Relaxed surfaces of FeZnNi2 (I4/mmm)

Miller indices refer to the conventional cell with roughly a = 3.7 Å, c = 6.8 Å. A slab's termination, or an adsorbate's site, needn't be the most stable one. Unless it was free, the lattice is the bulk crystal's, which may come from another functional.

A (112) slab (6 Fe, 12 Ni and 6 Zn atoms, net moment 24.6 μB), relaxed in r2SCAN:
24
Lattice="4.2344 0 0 0 5.2507 0 0 0 24.4393" pbc="T T F"
Zn 1.677 0 6.899
Fe 1.694 2.625 7.108
Ni 3.797 1.3 7.166
Ni 3.797 3.951 7.166
Fe 0.026 0 9.127
Ni 2.108 1.3 9.107
Ni 2.108 3.95 9.107
Zn 0.009 2.625 9.166
Zn 2.607 0 11.173
Ni 0.493 1.311 11.209
Fe 2.597 2.625 11.178
Ni 0.493 3.94 11.209
Ni 3.093 1.314 13.23
Ni 3.093 3.936 13.23
Fe 0.989 0 13.261
Zn 0.979 2.625 13.267
Zn 3.577 0 15.274
Ni 1.478 1.325 15.332
Fe 3.559 2.625 15.313
Ni 1.478 3.926 15.332
Fe 1.892 0 17.331
Ni 4.023 1.325 17.273
Ni 4.023 3.925 17.273
Zn 1.909 2.625 17.541

A (100) slab (6 Fe, 12 Ni and 6 Zn atoms, net moment 24.5 μB), relaxed in r2SCAN:
24
Lattice="3.7128 0 0 0 6.6447 0 0 0 23.422" pbc="T T F"
Zn 0 3.322 6.969
Fe 0 0 7.069
Ni 1.856 1.609 7.187
Ni 1.856 5.036 7.187
Ni 0 1.662 8.917
Fe 1.856 3.322 8.882
Ni 0 4.982 8.917
Zn 1.856 0 8.97
Fe 0 0 10.795
Ni 1.856 1.666 10.788
Zn 0 3.322 10.767
Ni 1.856 4.978 10.788
Ni 0 1.656 12.634
Fe 1.856 3.322 12.627
Ni 0 4.989 12.634
Zn 1.856 0 12.655
Fe 0 0 14.54
Ni 1.856 1.66 14.505
Zn 0 3.322 14.452
Ni 1.856 4.985 14.505
Ni 0 1.713 16.235
Ni 0 4.931 16.235
Fe 1.856 3.322 16.353
Zn 1.856 0 16.453

A (213) slab (16 Fe, 32 Ni and 16 Zn atoms, net moment 64.5 μB), relaxed in r2SCAN:
64
Lattice="4.2344 0 0 -0.979 16.2819 0 0 0 24.7684" pbc="T T F"
Zn 1.787 15.777 7.135
Ni 0.623 0.797 7.564
Ni 2.151 8.985 7.592
Fe 2.727 2.021 7.79
Fe 0.038 10.134 7.802
Ni 0.571 3.285 8.174
Zn 2.673 4.589 8.231
Ni 2.148 11.406 8.175
Zn 0.026 12.716 8.226
Ni 0.542 5.794 8.784
Ni 2.131 13.936 8.77
Fe 2.645 7.062 9.038
Fe 0 15.192 8.965
Ni 0.481 8.311 9.326
Ni 3.112 0.228 9.424
Zn 1.011 1.493 9.798
Zn 2.629 9.606 9.801
Ni 3.111 2.793 10.065
Ni 0.486 10.917 10.059
Fe 1.021 4.057 10.378
Fe 2.628 12.177 10.38
Ni 3.108 5.305 10.709
Ni 0.485 13.436 10.695
Zn 0.993 6.585 11.053
Zn 2.623 14.718 11.051
Ni 3.103 7.826 11.4
Ni 0.494 15.973 11.391
Fe 3.582 0.982 11.743
Fe 0.959 9.115 11.711
Ni 1.472 2.256 12.071
Ni 3.086 10.382 12.066
Zn 3.595 3.521 12.388
Zn 0.97 11.653 12.381
Ni 1.479 4.791 12.703
Ni 3.092 12.918 12.698
Fe 0.982 14.191 13.026
Fe 3.606 6.059 13.057
Ni 1.462 7.347 13.369
Ni 3.091 15.482 13.378
Zn 1.942 0.456 13.718
Zn 3.571 8.588 13.715
Ni 4.08 1.737 14.073
Ni 1.457 9.868 14.06
Fe 1.937 2.997 14.388
Fe 3.543 11.117 14.39
Ni -0.155 4.257 14.709
Ni 1.454 12.381 14.704
Zn 1.936 5.568 14.968
Zn -0.681 13.681 14.97
Ni 1.453 14.946 15.345
Ni -0.151 6.863 15.442
Fe 1.92 8.112 15.73
Fe -0.649 16.263 15.803
Ni 2.434 1.238 15.999
Ni -0.211 9.379 15.984
Zn 0.304 2.457 16.542
Zn 1.892 10.584 16.537
Ni 2.417 3.768 16.594
Ni -0.241 11.888 16.595
Fe 0.292 5.039 16.966
Fe 1.838 13.153 16.979
Ni 2.414 6.188 17.176
Ni -0.293 14.376 17.204
Zn 1.798 15.679 17.633

A (110) slab (8 Fe, 16 Ni and 8 Zn atoms, net moment 33.5 μB), relaxed in r2SCAN:
32
Lattice="5.2507 0 0 0 6.6447 0 0 0 24.6414" pbc="T T F"
Ni 1.313 4.984 7.321
Ni 3.938 4.984 7.321
Zn 2.625 0.199 8.225
Zn 0 3.123 8.225
Fe 0 0.027 8.417
Fe 2.625 3.295 8.417
Ni 1.313 1.661 9.7
Ni 3.938 1.661 9.7
Ni 1.313 4.984 9.702
Ni 3.938 4.984 9.702
Fe 0 3.331 10.983
Zn 2.625 3.33 11.028
Zn 0 6.637 11.028
Fe 2.625 6.636 10.983
Ni 1.313 1.661 12.31
Ni 3.938 1.661 12.31
Ni 1.313 4.984 12.331
Ni 3.938 4.984 12.331
Zn 2.625 0.008 13.614
Zn 0 3.315 13.614
Fe 0 0.009 13.658
Fe 2.625 3.313 13.658
Ni 1.313 1.661 14.94
Ni 3.938 1.661 14.94
Ni 1.313 4.984 14.941
Ni 3.938 4.984 14.941
Fe 0 3.349 16.225
Fe 2.625 6.618 16.225
Zn 2.625 3.522 16.417
Zn 0 6.445 16.417
Ni 1.313 1.661 17.321
Ni 3.938 1.661 17.321
